Relaxed point defects in NbLiCs6S12Ga4 (C2)

Each is one defect in a periodic cell, named by the atoms that it adds and removes. Nearby atoms may have rearranged, and its site needn't be the most stable one. Unless it was free, the lattice is the bulk crystal's, which may come from another functional.

S in place of one Nb atom (Cs12Ga8Li2NbS25, charge -4, atomic moments summing to 0.6 μB), loosely relaxed in r2SCAN:
48
Lattice="-4.5818 0 10.9551 -9.0099 6.1851 -5.479 -9.0099 -6.1851 -5.479" pbc="T T T"
Cs -15.585 1.568 -8.368
S -13.262 -1.301 -7.261
S -10.956 1.076 -6.254
Cs -16.453 -1.734 -5.485
Ga -12.73 -0.079 -5.406
Cs -11.43 4.485 -5.41
S -9.236 -5.135 -5.097
S -14.402 1.276 -4.601
S -11.218 -4.521 -4.543
S -12.272 -1.217 -3.475
S -8.484 4.571 -3.074
Ga -6.427 0.035 -2.852
Li -10.009 -6.017 -2.826
Ga -13.965 0.086 -2.708
Cs -17.739 1.801 -2.58
Cs -10.209 1.844 -2.607
S -15.672 -1.179 -1.854
S -8.121 -1.222 -1.937
S -12.04 5.078 -1.745
S -5.839 1.238 -1.011
S -13.445 1.269 -0.818
S -9.551 -4.726 -0.696
Ga -7.494 -0.018 -0.101
Nb -11.285 -6.052 0.017
Cs -11.267 -1.728 -0.035
Ga -15.113 -0.06 0.05
S -12.975 -4.679 0.713
S -9.187 1.289 0.766
S -16.793 1.16 0.974
S -6.965 -1.161 1.799
S -10.519 5.072 1.771
S -14.464 -1.264 1.877
Cs -12.396 1.897 2.566
Ga -8.668 0.105 2.652
Cs -5 1.797 2.71
Ga -16.167 -0.042 2.811
Li -12.519 -6.054 2.911
S -14.103 4.622 2.939
S -10.353 -1.19 3.449
S -8.215 1.315 4.537
S -11.605 -4.612 4.602
Cs -6.183 -1.77 5.407
Ga -9.878 -0.032 5.367
Cs -13.53 -1.873 5.451
Cs -10.809 4.508 5.47
S -11.652 1.13 6.199
S -9.317 -1.217 7.23
Cs -6.879 1.491 8.416

Cs in place of one S atom (Cs13Ga8Li2Nb2S23, charge +1), relaxed in r2SCAN:
48
Lattice="-4.5818 0 10.9551 -9.0099 6.1851 -5.479 -9.0099 -6.1851 -5.479" pbc="T T T"
Cs -15.432 1.794 -8.155
S -13.651 -1.45 -7.515
Ga -12.786 -0.072 -5.812
Cs -9.971 2.131 -5.725
Cs -16.426 -1.688 -5.437
S -10.783 -4.832 -4.823
S -14.342 1.309 -4.754
S -12.018 -0.958 -3.792
S -8.601 4.77 -3.829
Li -10.24 -6.094 -2.799
Ga -13.794 0.155 -2.836
Ga -6.471 0.053 -2.726
Cs -17.613 1.795 -2.687
Cs -10.202 1.942 -2.053
S -15.456 -1.141 -1.885
S -8.183 -1.167 -1.819
S -12.053 4.986 -1.831
S -13.378 1.319 -0.878
S -5.896 1.277 -0.884
S -9.567 -4.895 -0.78
Nb -11.324 -6.152 -0.043
Cs -18.764 -1.783 -0.02
Cs -11.313 -1.792 -0.017
Ga -7.524 -0.025 0.043
Cs -4.027 -1.538 0.093
Ga -15.05 0.031 0.067
S -13.022 -4.819 0.696
S -16.808 1.221 0.936
S -9.089 1.327 1.018
S -10.639 4.96 1.746
S -6.961 -1.24 1.902
S -14.518 -1.057 2.028
Cs -12.132 1.819 2.349
Li -12.435 -6.062 2.698
Cs -4.972 1.921 2.677
Ga -8.621 0.017 2.824
Ga -16.434 -0.022 2.871
S -14.361 5.014 3.537
S -10.376 -1.223 3.593
S -8.112 1.192 4.702
S -11.844 -4.982 4.808
Cs -13.468 -1.892 5.477
Cs -6.168 -1.779 5.504
Ga -9.848 -0.073 5.499
S -11.55 1.221 6.319
S -9.374 -1.255 7.39
Cs -7.3 1.881 8.112
Nb -4.676 -0.003 10.88

Cs in place of one S atom (Cs13Ga8Li2Nb2S23, charge +3), loosely relaxed in r2SCAN:
48
Lattice="-4.5818 0 10.9551 -9.0099 6.1851 -5.479 -9.0099 -6.1851 -5.479" pbc="T T T"
Cs -15.592 1.918 -8.081
S -13.331 -1.356 -7.314
Cs -10.178 2.032 -5.807
Cs -16.604 -1.713 -5.354
Ga -13.062 -0.399 -5.35
S -10.7 -4.824 -4.823
S -14.253 1.321 -4.694
S -8.621 4.683 -3.804
S -11.978 -1.043 -3.578
Li -10.235 -6.103 -2.785
Ga -6.511 0.121 -2.805
Ga -13.743 0.245 -2.672
Cs -17.76 1.85 -2.685
Cs -10.145 2.021 -2.061
S -15.42 -1.056 -1.858
S -8.225 -1.072 -1.876
S -12.079 5.02 -1.819
S -5.925 1.385 -0.987
S -9.55 -4.917 -0.753
S -13.328 1.471 -0.817
Cs -18.907 -1.92 -0.226
Nb -11.349 -6.125 -0.03
Cs -11.148 -1.807 0.018
Ga -7.519 0.049 -0.017
Ga -14.958 0.138 0.014
Cs -3.991 -1.359 0.086
S -13.009 -4.763 0.743
S -16.874 1.191 0.874
S -9.085 1.364 0.995
S -6.96 -1.223 1.811
S -10.67 4.972 1.751
S -14.418 -1.032 1.989
Ga -16.44 -0.318 2.376
Cs -12.066 1.872 2.433
Li -12.448 -6.063 2.719
Ga -8.608 0.021 2.771
Cs -5.022 1.875 2.77
S -10.377 -1.209 3.526
S -14.333 4.946 3.561
S -8.124 1.2 4.659
S -11.779 -5.094 4.86
Ga -9.881 -0.052 5.433
Nb -13.651 6.113 5.431
Cs -13.26 -2.008 5.472
Cs -6.164 -1.682 5.481
S -11.624 1.23 6.208
S -9.441 -1.24 7.327
Cs -7.24 1.666 8.08

Cs in place of one S atom (Cs13Ga8Li2Nb2S23, charge -1), loosely relaxed in r2SCAN:
48
Lattice="-4.5818 0 10.9551 -9.0099 6.1851 -5.479 -9.0099 -6.1851 -5.479" pbc="T T T"
Cs -15.188 1.734 -8.234
S -12.969 -0.913 -7.256
Cs -16.093 -1.744 -5.726
Cs -9.459 -1.609 -5.665
Nb -9.145 -5.875 -5.529
Ga -12.422 0.501 -5.374
S -14.701 1.246 -4.653
S -10.855 -4.689 -4.624
S -8.338 5.121 -3.869
S -12.313 -1.276 -3.473
Ga -14.067 -0.009 -2.888
Cs -17.656 1.771 -2.752
Li -10.174 -6.104 -2.732
Ga -6.317 -0.053 -2.609
Cs -10.42 1.51 -2.23
S -15.788 -1.285 -2.04
S -8.076 -1.253 -1.788
S -11.894 4.757 -1.842
S -13.598 1.269 -1.016
S -5.722 1.087 -0.725
S -9.577 -5.054 -0.642
Cs -11.427 -1.994 -0.103
Ga -15.234 -0.114 -0.125
Cs -18.679 -1.756 -0.006
Nb -11.337 6.008 -0.006
Ga -7.507 -0.095 0.093
Cs -4.031 -1.873 0.267
S -13.112 -5.037 0.546
S -16.96 1.159 0.587
S -9.079 1.304 0.967
S -14.451 -1.322 1.589
S -10.838 4.82 1.886
S -7.036 -1.286 1.98
Cs -12.285 1.517 2.076
Li -12.56 -5.99 2.682
Cs -5.063 1.877 2.704
Ga -8.676 0.044 2.84
Ga -15.861 0.547 2.764
S -10.452 -1.129 3.67
S -12.068 -4.544 4.628
S -8.055 1.165 4.721
Cs -14.01 2.48 5.219
Cs -6.21 -1.925 5.58
Ga -9.783 -0.065 5.575
S -11.321 1.303 6.571
S -9.244 -1.307 7.419
Cs -7.407 2.076 8.144
S -5.536 -0.859 9.11

Cs in place of one S atom (Cs13Ga8Li2Nb2S23, charge +2, atomic moments summing to 0.5 μB), relaxed in r2SCAN:
48
Lattice="-4.5818 0 10.9551 -9.0099 6.1851 -5.479 -9.0099 -6.1851 -5.479" pbc="T T T"
Cs -15.539 1.873 -8.12
S -13.563 -1.455 -7.432
Ga -12.914 -0.22 -5.65
Cs -10.076 2.08 -5.709
Cs -16.532 -1.69 -5.369
S -10.727 -4.831 -4.824
S -14.309 1.318 -4.745
S -8.601 4.732 -3.794
S -11.993 -0.974 -3.732
Li -10.234 -6.087 -2.787
Ga -6.492 0.11 -2.781
Ga -13.778 0.189 -2.778
Cs -17.7 1.822 -2.677
Cs -10.202 2.038 -2.006
S -15.446 -1.114 -1.879
S -8.219 -1.083 -1.872
S -12.088 5.04 -1.837
S -5.91 1.346 -0.947
S -9.558 -4.903 -0.756
S -13.37 1.356 -0.841
Cs -18.814 -1.854 -0.13
Nb -11.336 -6.138 -0.035
Cs -11.215 -1.795 -0.013
Ga -7.53 0.032 -0.003
Cs -4.002 -1.424 0.065
Ga -15.03 0.05 0.059
S -13.002 -4.785 0.733
S -16.851 1.185 0.937
S -9.08 1.363 1.015
S -10.666 4.943 1.733
S -6.958 -1.231 1.827
S -14.499 -1.072 2.033
Cs -12.092 1.829 2.407
Li -12.438 -6.082 2.71
Ga -16.455 -0.157 2.709
Cs -4.996 1.89 2.718
Ga -8.599 0.018 2.788
S -10.358 -1.22 3.554
S -14.34 4.972 3.567
S -8.086 1.178 4.677
S -11.795 -5.053 4.829
Cs -13.336 -1.958 5.473
Cs -6.158 -1.751 5.501
Ga -9.845 -0.062 5.459
S -11.562 1.243 6.238
S -9.413 -1.243 7.359
Cs -7.23 1.758 8.084
Nb -4.641 -0.043 10.907

Li in place of one S atom (Cs12Ga8Li3Nb2S23, charge +1), loosely relaxed in r2SCAN:
48
Lattice="-4.5818 0 10.9551 -9.0099 6.1851 -5.479 -9.0099 -6.1851 -5.479" pbc="T T T"
Cs -15.578 1.778 -8.172
S -13.35 -1.071 -7.59
S -11.313 1.518 -6.72
Ga -12.898 0.141 -5.697
Cs -16.475 -1.838 -5.552
S -10.764 -4.922 -4.836
S -14.629 1.272 -4.701
S -12.258 -0.993 -3.797
S -8.456 4.804 -3.843
Li -10.144 -6.131 -2.811
Ga -13.998 0.143 -2.783
Cs -17.675 1.786 -2.78
Ga -6.326 -0.077 -2.679
Cs -10.103 1.733 -2.715
S -8.085 -1.272 -1.863
S -15.646 -1.151 -1.825
S -11.851 4.83 -1.819
S -13.499 1.308 -0.864
S -9.56 -4.886 -0.788
S -5.786 1.137 -0.829
Cs -18.813 -1.871 -0.1
Nb -11.258 6.15 -0.053
Cs -11.396 -1.751 -0.028
Ga -7.546 -0.078 0.007
Ga -15.146 0.006 0.13
Cs -3.963 -1.738 0.416
S -13.034 -4.926 0.579
S -9.231 1.197 0.877
S -10.627 4.939 1.777
S -7 -1.26 1.887
S -14.332 -1.255 1.952
Ga -16.214 0.124 2.345
Li -12.494 -6.107 2.622
Cs -4.964 1.966 2.644
Cs -12.347 1.756 2.685
Ga -8.695 0.002 2.751
Li -16.276 3.544 2.996
S -14.36 4.906 3.473
S -10.346 -1.305 3.646
S -8.097 1.167 4.628
S -11.911 -4.988 4.71
Cs -5.985 -1.702 5.207
Cs -13.627 -1.766 5.385
Nb -13.68 6.098 5.355
Ga -9.744 -0.148 5.508
S -11.414 1.107 6.404
S -9.173 -1.383 7.408
Cs -7.25 1.92 8.092

Li in place of one S atom (Cs12Ga8Li3Nb2S23, charge +3), loosely relaxed in r2SCAN:
48
Lattice="-4.5818 0 10.9551 -9.0099 6.1851 -5.479 -9.0099 -6.1851 -5.479" pbc="T T T"
Cs -15.641 1.766 -8.171
S -13.428 -1.158 -7.458
S -11.34 1.54 -6.698
Cs -16.59 -1.906 -5.567
Ga -13.012 0.218 -5.606
Nb -20.258 -0.019 -5.49
S -10.727 -4.911 -4.8
S -14.733 1.371 -4.723
S -12.27 -0.894 -3.783
S -8.453 4.788 -3.799
Ga -14.037 0.229 -2.891
Li -10.154 -6.167 -2.779
Ga -6.295 -0.09 -2.716
Cs -9.996 1.765 -2.735
Cs -17.815 1.852 -2.746
S -15.659 -1.198 -1.959
S -8.037 -1.292 -1.881
S -11.876 4.823 -1.753
S -5.738 1.115 -0.866
S -13.515 1.339 -0.896
S -9.5 -4.959 -0.766
Ga -14.71 -0.348 -0.198
Cs -11.032 -1.847 -0.146
Ga -7.502 -0.077 -0.017
Cs -3.943 -1.686 0.48
S -12.964 -4.82 0.623
S -9.21 1.204 0.8
S -14.549 -1.216 1.823
S -10.623 4.972 1.83
S -7.029 -1.276 1.868
Cs -12.222 1.874 2.605
Cs -4.884 1.885 2.602
Li -12.496 -6.081 2.653
Ga -8.709 0.029 2.692
Ga -16.146 -0.199 2.93
Li -16.304 3.694 2.999
S -14.35 4.895 3.507
S -10.424 -1.226 3.554
S -8.133 1.209 4.566
S -11.865 -5.038 4.764
Cs -6.007 -1.538 5.219
Ga -9.777 -0.119 5.434
Cs -9.94 4.21 5.362
Nb -13.661 6.085 5.4
Cs -13.395 -1.895 5.559
S -11.433 1.104 6.388
S -9.201 -1.425 7.301
Cs -7.321 1.721 8.123

Li in place of one S atom (Cs12Ga8Li3Nb2S23, charge -1), relaxed in r2SCAN:
48
Lattice="-4.5818 0 10.9551 -9.0099 6.1851 -5.479 -9.0099 -6.1851 -5.479" pbc="T T T"
Cs -15.121 1.757 -8.238
S -12.85 -0.819 -7.177
Cs -9.372 -1.766 -5.623
Cs -16.119 -1.619 -5.589
Ga -12.297 0.639 -5.354
Nb -9.07 5.999 -5.402
S -10.862 -5.09 -4.807
S -14.559 1.368 -4.612
S -12.138 -1.087 -3.51
S -8.338 4.928 -3.531
Ga -13.918 0.115 -2.845
Cs -17.588 1.825 -2.793
Li -10.226 -6.117 -2.682
Ga -6.486 0.036 -2.739
Cs -10.214 1.816 -2.405
S -15.633 -1.214 -2.045
S -8.078 -1.271 -1.765
S -12.035 4.895 -1.774
S -13.457 1.314 -0.928
S -5.872 1.274 -0.906
S -9.713 -4.867 -0.687
Cs -11.412 -1.78 -0.061
Ga -15.132 -0.058 -0.115
Cs -18.702 -1.74 -0.003
Ga -7.53 0.005 0.042
Nb -11.381 6.118 0.042
Cs -4.081 -1.723 0.191
S -16.893 1.166 0.604
S -13.174 -5.063 0.809
S -9.174 1.317 0.908
S -14.442 -1.294 1.63
S -10.638 4.856 1.797
S -6.951 -1.094 1.969
Cs -12.241 1.677 2.361
Ga -15.754 0.53 2.749
Cs -4.932 1.936 2.748
Ga -8.703 0.106 2.788
Li -12.534 6.005 2.766
S -10.388 -1.22 3.589
S -14.228 4.502 3.867
Li -15.004 2.279 4.536
S -12.016 -5.027 4.742
S -8.232 1.283 4.681
Cs -6.263 -1.893 5.525
Ga -9.938 -0.026 5.481
S -11.723 1.15 6.316
S -9.31 -1.153 7.369
Cs -7.321 2.043 8.164

Li in place of one S atom (Cs12Ga8Li3Nb2S23, charge +2, atomic moments summing to 0.5 μB), relaxed in r2SCAN:
48
Lattice="-4.5818 0 10.9551 -9.0099 6.1851 -5.479 -9.0099 -6.1851 -5.479" pbc="T T T"
Cs -15.606 1.758 -8.165
S -13.361 -1.13 -7.54
S -11.332 1.522 -6.743
Ga -12.926 0.155 -5.664
Cs -16.529 -1.875 -5.562
S -10.746 -4.913 -4.796
S -14.667 1.285 -4.715
S -12.25 -0.953 -3.776
S -8.462 4.788 -3.818
Li -10.142 -6.154 -2.779
Ga -14.015 0.169 -2.822
Ga -6.303 -0.097 -2.71
Cs -17.74 1.815 -2.747
Cs -10.034 1.757 -2.734
S -8.058 -1.288 -1.88
S -15.651 -1.191 -1.87
S -11.857 4.823 -1.772
S -5.743 1.104 -0.857
S -13.534 1.324 -0.865
S -9.514 -4.934 -0.76
Cs -18.902 -1.933 -0.104
Cs -11.17 -1.806 -0.11
Ga -14.942 -0.193 0.013
Ga -7.514 -0.084 -0.014
Nb -11.252 6.161 -0.02
Cs -3.942 -1.735 0.468
S -12.989 -4.861 0.613
S -9.201 1.212 0.822
S -10.632 4.955 1.817
S -14.369 -1.267 1.915
S -7.018 -1.272 1.872
Ga -16.183 -0.021 2.536
Li -12.496 -6.087 2.65
Cs -12.282 1.833 2.624
Cs -4.902 1.919 2.625
Ga -8.699 0.024 2.708
Li -16.298 3.621 3.001
S -14.372 4.921 3.495
S -10.396 -1.249 3.577
S -8.116 1.191 4.587
S -11.892 -5.01 4.751
Cs -5.995 -1.594 5.219
Nb -13.677 6.095 5.388
Cs -13.513 -1.834 5.475
Ga -9.763 -0.131 5.454
S -11.424 1.101 6.391
S -9.19 -1.417 7.329
Cs -7.303 1.802 8.126

Li in place of one Ga atom (Cs12Ga7Li3Nb2S24, charge -2), relaxed in r2SCAN:
48
Lattice="-4.5818 0 10.9551 -9.0099 6.1851 -5.479 -9.0099 -6.1851 -5.479" pbc="T T T"
Cs -15.102 1.782 -8.249
S -13.438 -1.243 -7.283
S -11.055 1.355 -6.153
Ga -12.735 0.001 -5.566
Cs -16.401 -1.738 -5.516
S -10.772 -4.848 -4.796
S -14.497 1.245 -4.607
S -8.372 4.972 -3.709
S -12.227 -1.213 -3.602
Li -10.146 -6.026 -2.751
Cs -10.227 1.784 -2.756
Ga -13.92 0.057 -2.743
Ga -6.374 0.068 -2.726
Cs -17.571 1.796 -2.707
S -15.598 -1.225 -1.876
S -8.073 -1.213 -1.887
S -11.934 4.959 -1.84
S -13.352 1.265 -0.89
S -5.819 1.218 -0.833
S -9.588 -4.831 -0.708
Nb -11.301 -6.179 -0.019
Cs -3.8 -1.851 0.019
Cs -11.417 -1.711 0.011
Ga -7.544 -0.033 -0.002
Cs -18.652 -1.669 0.104
Ga -15.09 0.004 0.081
S -13.068 -4.907 0.665
S -16.788 1.332 0.681
S -9.233 1.251 0.859
S -14.376 -1.232 1.799
S -10.674 4.929 1.782
S -6.979 -1.191 1.891
Li -12.441 -6.048 2.719
Li -16.2 0.113 2.739
Ga -8.686 0.082 2.74
Cs -4.951 1.881 2.66
Cs -12.694 1.768 2.814
S -10.383 -1.17 3.624
S -14.256 5.003 3.653
S -8.102 1.262 4.612
S -11.882 -4.802 4.742
Cs -13.736 -1.641 5.352
Nb -13.598 -6.131 5.456
Cs -6.132 -1.838 5.484
Ga -9.809 0.014 5.491
S -11.497 1.281 6.367
S -9.222 -1.149 7.37
Cs -7.238 2.024 8.144

Li in place of one Ga atom (Cs12Ga7Li3Nb2S24, charge -1, atomic moments summing to 0.6 μB), relaxed in r2SCAN:
48
Lattice="-4.5818 0 10.9551 -9.0099 6.1851 -5.479 -9.0099 -6.1851 -5.479" pbc="T T T"
Cs -15.202 1.832 -8.226
S -13.428 -1.216 -7.3
S -11.048 1.34 -6.169
Cs -16.453 -1.759 -5.513
Ga -12.742 0.011 -5.546
S -10.752 -4.833 -4.793
S -14.495 1.24 -4.616
S -8.35 4.988 -3.705
S -12.232 -1.209 -3.622
Li -10.143 -6.026 -2.751
Ga -13.922 0.057 -2.744
Ga -6.376 0.068 -2.729
Cs -17.613 1.823 -2.717
Cs -10.192 1.824 -2.731
S -15.607 -1.213 -1.865
S -8.076 -1.212 -1.888
S -11.935 4.957 -1.841
S -13.364 1.26 -0.881
S -5.817 1.219 -0.838
S -9.584 -4.844 -0.703
Cs -3.794 -1.804 0.036
Cs -18.715 -1.716 0.038
Cs -11.371 -1.74 0.011
Ga -7.547 -0.03 -0.003
Ga -15.082 -0.003 0.066
S -13.058 -4.897 0.664
S -16.792 1.308 0.708
S -9.243 1.249 0.851
S -14.386 -1.224 1.813
S -10.669 4.934 1.786
S -6.987 -1.193 1.888
Li -12.442 -6.048 2.717
Li -16.191 0.116 2.747
Ga -8.695 0.082 2.734
Cs -4.95 1.853 2.665
Cs -12.601 1.825 2.807
S -10.396 -1.169 3.618
S -14.249 4.989 3.653
S -8.114 1.267 4.605
S -11.869 -4.82 4.75
Cs -13.666 -1.683 5.403
Nb -13.599 -6.138 5.454
Cs -6.122 -1.797 5.47
Ga -9.817 0.014 5.485
Nb -2.292 -0.002 5.46
S -11.504 1.285 6.366
S -9.226 -1.155 7.362
Cs -7.232 1.935 8.141

Li in place of one Nb atom (Cs12Ga8Li3NbS24, charge -4), relaxed in r2SCAN:
48
Lattice="-4.5818 0 10.9551 -9.0099 6.1851 -5.479 -9.0099 -6.1851 -5.479" pbc="T T T"
Cs -15.629 1.632 -8.383
S -13.233 -1.245 -7.244
S -10.969 1.177 -6.233
Cs -16.5 -1.67 -5.624
Cs -9.014 -2.152 -5.472
Li -9.01 6.165 -5.475
Ga -12.71 -0.02 -5.386
S -10.94 -4.827 -4.731
S -14.419 1.286 -4.586
S -12.203 -1.135 -3.461
S -8.345 4.85 -3.356
Li -10.112 -6.062 -2.927
Ga -6.462 0.03 -2.843
Cs -10.053 2.05 -2.789
Ga -13.928 0.132 -2.679
Cs -17.879 1.803 -2.477
S -8.162 -1.194 -1.914
S -15.624 -1.145 -1.821
S -12.008 4.987 -1.76
S -5.863 1.241 -1.005
S -13.395 1.319 -0.795
S -9.583 -4.764 -0.683
Cs -3.328 -1.636 -0.14
Ga -7.535 0.005 -0.071
Nb -11.3 -6.107 -0.001
Cs -11.3 -1.724 0.001
Cs -19.277 -1.637 0.126
Ga -15.065 0.004 0.068
S -13.021 -4.766 0.676
S -9.205 1.321 0.792
S -16.739 1.24 1.001
S -6.973 -1.141 1.819
S -10.586 4.993 1.76
S -14.436 -1.192 1.913
Cs -4.721 1.804 2.476
Ga -8.67 0.135 2.677
Ga -16.137 0.03 2.84
Cs -12.541 2.049 2.78
Li -12.486 -6.061 2.927
S -14.249 4.846 3.353
S -10.393 -1.137 3.459
S -8.183 1.29 4.584
S -11.664 -4.821 4.728
Ga -9.889 -0.019 5.383
Cs -6.099 -1.67 5.622
S -11.635 1.172 6.229
S -9.363 -1.242 7.243
Cs -6.96 1.635 8.38

Li in place of one Nb atom (Cs12Ga8Li3NbS24, charge -3, atomic moments summing to 0.6 μB), relaxed in r2SCAN:
48
Lattice="-4.5818 0 10.9551 -9.0099 6.1851 -5.479 -9.0099 -6.1851 -5.479" pbc="T T T"
Cs -15.763 1.679 -8.37
Li -18.984 0.049 -8.336
S -13.237 -1.282 -7.242
S -11.031 1.22 -6.291
Cs -16.482 -1.7 -5.573
Cs -9.005 -1.751 -5.477
Ga -12.744 0.002 -5.415
S -10.44 -4.754 -4.749
S -14.448 1.299 -4.617
S -12.192 -1.091 -3.481
S -8.287 4.743 -3.36
Ga -6.398 0.038 -2.803
Cs -10.093 1.985 -2.768
Ga -13.963 0.149 -2.709
Cs -18.088 1.808 -2.385
S -8.123 -1.154 -1.885
S -15.654 -1.144 -1.87
S -11.947 5.02 -1.803
S -5.748 1.199 -0.942
S -13.444 1.331 -0.818
S -9.577 -4.758 -0.639
Cs -3.429 -1.702 -0.18
Nb -11.305 -6.095 -0.004
Cs -11.3 -1.651 0.001
Ga -15.119 0.007 0.023
Ga -7.48 0.012 -0.026
Cs -19.165 -1.701 0.181
S -13.025 -4.752 0.64
S -9.157 1.335 0.812
S -16.85 1.196 0.94
S -10.648 5.031 1.798
S -14.473 -1.157 1.883
S -6.947 -1.139 1.868
Cs -4.515 1.807 2.39
Ga -8.637 0.156 2.705
Ga -16.199 0.035 2.801
Cs -12.507 1.99 2.761
S -14.318 4.745 3.352
S -10.405 -1.085 3.481
S -8.152 1.307 4.613
S -12.159 -4.76 4.748
Ga -9.853 0.01 5.414
Li -13.589 5.743 5.471
Cs -6.12 -1.699 5.568
S -11.568 1.225 6.291
S -9.359 -1.277 7.239
Li -3.618 0.049 8.333
Cs -6.837 1.682 8.367

Ga in place of one S atom (Cs12Ga9Li2Nb2S23, charge +1), loosely relaxed in r2SCAN:
48
Lattice="-4.5818 0 10.9551 -9.0099 6.1851 -5.479 -9.0099 -6.1851 -5.479" pbc="T T T"
Cs -15.33 1.823 -8.185
S -12.817 -0.669 -7.145
Cs -16.341 -1.636 -5.441
Ga -12.462 0.617 -5.295
Nb -9.099 5.852 -5.339
S -10.823 -5.133 -4.814
S -14.466 1.469 -4.565
S -11.935 -0.803 -3.566
S -8.305 4.96 -3.426
Ga -6.518 0.053 -2.801
Ga -13.813 0.213 -2.776
Cs -17.66 1.835 -2.776
Li -10.241 -6.09 -2.641
Cs -10.066 1.987 -2.408
S -15.465 -1.2 -2.049
S -8.122 -1.235 -1.822
S -12.053 4.929 -1.769
S -5.924 1.337 -0.989
S -13.372 1.365 -0.865
S -9.738 -4.849 -0.652
Cs -18.716 -1.801 -0.122
Cs -11.313 -1.725 -0.064
Ga -15.028 -0.032 -0.149
Ga -7.546 0.033 -0.017
Nb -11.413 6.132 0.061
Cs -4.12 -1.573 0.151
S -16.821 1.16 0.625
S -13.22 -5.091 0.861
S -9.168 1.341 0.894
S -14.413 -1.222 1.695
S -10.657 4.84 1.791
S -6.986 -1.13 1.883
Cs -12.159 1.686 2.421
Ga -15.821 0.374 2.548
Ga -8.707 0.081 2.741
Li -12.628 5.846 2.732
Cs -4.995 1.833 2.786
S -10.393 -1.25 3.543
S -14.354 4.191 4.015
Ga -15.312 2.005 4.37
S -8.233 1.25 4.641
S -12.055 -5.243 4.699
Cs -13.706 -1.943 5.376
Cs -6.284 -1.847 5.375
Ga -9.952 -0.051 5.435
S -11.749 1.137 6.231
S -9.359 -1.187 7.328
Cs -7.344 1.937 8.119

Ga in place of one S atom (Cs12Ga9Li2Nb2S23, charge +3), loosely relaxed in r2SCAN:
48
Lattice="-4.5818 0 10.9551 -9.0099 6.1851 -5.479 -9.0099 -6.1851 -5.479" pbc="T T T"
Cs -15.759 1.789 -8.3
S -13.304 -0.579 -7.655
S -11.145 1.598 -5.963
Cs -16.475 -1.874 -5.605
Ga -12.959 0.215 -5.514
Cs -9.065 -1.779 -5.414
S -10.862 -5.043 -4.918
S -14.78 1.247 -4.614
S -8.556 4.674 -4.002
S -12.464 -1.203 -3.794
Li -10.172 6.141 -2.885
Ga -14.05 0.099 -2.808
Cs -17.82 1.777 -2.787
Ga -6.271 -0.088 -2.618
Cs -10.046 1.696 -2.607
S -8.038 -1.277 -1.863
S -11.825 4.761 -1.826
S -15.667 -1.131 -1.627
S -13.256 1.288 -0.963
S -9.511 -4.971 -0.881
S -5.719 1.112 -0.799
Cs -18.877 -1.886 -0.057
Cs -11.072 -1.861 -0.141
Nb -11.233 6.136 -0.103
Ga -14.587 -0.152 0.003
Ga -7.513 -0.08 0.021
Cs -4.051 -1.795 0.443
S -12.987 -4.892 0.521
S -9.175 1.209 0.889
S -7.083 -1.366 1.845
S -10.588 4.979 1.763
S -14.445 -0.607 2.127
Cs -4.991 1.855 2.632
Ga -16.236 3.254 2.574
Ga -8.701 -0.046 2.737
Cs -12.064 1.928 2.718
Ga -16.104 0.737 2.912
S -14.568 4.762 3.238
S -10.394 -1.312 3.642
S -12.116 -5.117 4.587
S -8.056 1.103 4.621
Cs -5.914 -1.697 5.021
Nb -13.848 5.948 5.233
Ga -9.697 -0.199 5.476
S -11.289 1.059 6.458
S -9.125 -1.514 7.435
Li -3.559 -0.011 7.96
Cs -7.295 1.976 8.048

Ga in place of one S atom (Cs12Ga9Li2Nb2S23, charge -1), loosely relaxed in r2SCAN:
48
Lattice="-4.5818 0 10.9551 -9.0099 6.1851 -5.479 -9.0099 -6.1851 -5.479" pbc="T T T"
Cs -15.256 1.778 -8.195
S -13.156 -1.106 -7.326
Ga -10.479 1.739 -6.204
Cs -16.271 -1.691 -5.621
Cs -9.207 -1.717 -5.571
Nb -9.076 -6.12 -5.485
Ga -12.559 0.306 -5.478
S -10.83 -4.84 -4.75
S -14.579 1.297 -4.621
S -8.415 4.966 -3.706
S -12.232 -1.172 -3.578
Ga -13.954 0.076 -2.814
Li -10.183 -6.046 -2.73
Ga -6.426 -0.001 -2.733
Cs -17.605 1.821 -2.701
Cs -10.216 1.82 -2.499
S -15.672 -1.2 -1.965
S -8.091 -1.27 -1.813
S -11.978 4.949 -1.783
S -5.832 1.208 -0.878
S -13.426 1.276 -0.918
S -9.587 -4.851 -0.699
Cs -11.363 -1.752 -0.054
Ga -15.102 -0.052 -0.055
Nb -11.307 -6.175 0.015
Ga -7.519 -0.045 0.025
Cs -18.757 -1.735 0.124
Cs -3.903 -1.733 0.198
S -13.071 -4.89 0.695
S -16.787 1.221 0.772
S -9.174 1.27 0.892
S -14.462 -1.306 1.71
S -10.651 4.953 1.816
S -6.948 -1.168 1.939
Cs -12.266 1.8 2.46
Li -12.475 -6.066 2.742
Cs -4.987 1.914 2.703
Ga -8.681 0.065 2.774
Ga -15.948 0.241 2.813
S -10.382 -1.226 3.588
S -14.325 4.984 3.685
S -8.182 1.244 4.662
S -11.918 -4.809 4.762
Ga -9.877 -0.063 5.492
Cs -6.16 -1.816 5.551
S -11.61 1.155 6.348
S -9.276 -1.231 7.37
Cs -7.301 1.909 8.171
